Relaxed point defects in In2SnTe (I-42d)

Each is one defect in a periodic cell, named by the atoms that it adds and removes. Nearby atoms may have rearranged, and its site needn't be the most stable one. Unless it was free, the lattice is the bulk crystal's, which may come from another functional.

One interstitial In atom (In25Sn12Te12, charge +3), relaxed in r2SCAN+rVV10:
49
Lattice="3.2829 -9.8488 -6.6565 3.2829 9.8488 -6.6565 9.8488 -3.2829 6.6565" pbc="T T T"
Sn 6.808 -3.343 -9.917
In 4.924 1.734 -8.497
In 4.99 -4.828 -8.252
In 8.182 -1.521 -8.192
Sn 3.312 -3.252 -6.687
Sn 9.741 -3.28 -6.678
Sn 3.315 3.307 -6.674
Te 6.589 -6.606 -6.63
Te 6.478 0.14 -6.606
In 11.379 -1.681 -5.075
In 8.281 -4.92 -4.976
In 14.994 -4.859 -5.035
In 4.807 -1.657 -4.988
In 8.44 1.63 -4.981
In 5.041 4.866 -5.034
In 4.766 -8.134 -4.946
Te 13.113 -3.346 -3.374
Te 6.531 -9.796 -3.339
Sn 9.831 -6.539 -3.347
Sn 3.28 -6.428 -3.327
Te 6.543 -3.289 -3.33
Sn 9.859 -0.126 -3.347
Sn 3.31 -0.038 -3.302
Te 6.613 3.19 -3.319
In 11.453 1.542 -1.793
In 8.052 5.192 -1.825
In 8.219 -8.078 -1.685
In 11.482 -5.086 -1.679
In 1.677 -1.593 -1.686
In 8.203 -1.574 -1.659
In 4.976 -5.055 -1.611
In 4.926 1.483 -1.642
In 11.411 -11.699 -1.534
Te 9.792 3.413 -0.147
Te 9.85 -9.832 0.002
Sn 6.627 -6.571 0.003
Te 9.877 -3.302 -0.035
Te 3.378 -3.244 -0.002
Sn 0.15 0.027 -0.034
Sn 6.586 -0.027 -0.032
In 11.604 -8.162 1.616
In 8.1 -4.9 1.643
In 7.998 1.699 1.594
In 11.629 -1.744 1.67
In 5.06 -1.569 1.708
In 11.56 1.752 1.654
Te 9.853 -6.54 3.298
Sn 6.599 -3.248 3.289
Te 9.796 -0.028 3.32
